Relaxed crystal structures

CuInSnS4 (P4322), relaxed in r2SCAN+rVV10:
{"group": "P4_322", "cell": {"a": 7.414, "c": 10.46}, "sites": [["In", "4a", 0, 0.246, 0], ["Sn", "4b", 0.5, 0.2459, 0], ["Cu", "4c", 0.2549, 0.2549, 0.625], ["S", "8d", 0.7459, 0.4941, 0.9958], ["S", "8d", 0.7459, 0.0046, 1.0002]]}

Tb2SnS5 (Pbam), relaxed in r2SCAN+rVV10:
{"group": "Pbam", "cell": {"a": 7.712, "b": 11.304, "c": 3.797}, "sites": [["Tb", "4g", 0.0298, 0.327, 0], ["Sn", "2b", 0, 0, 0.5], ["S", "2d", 0, 0.5, 0.5], ["S", "4g", 0.1703, 0.0958, 0], ["S", "4h", 0.1762, 0.8054, 0.5]]}
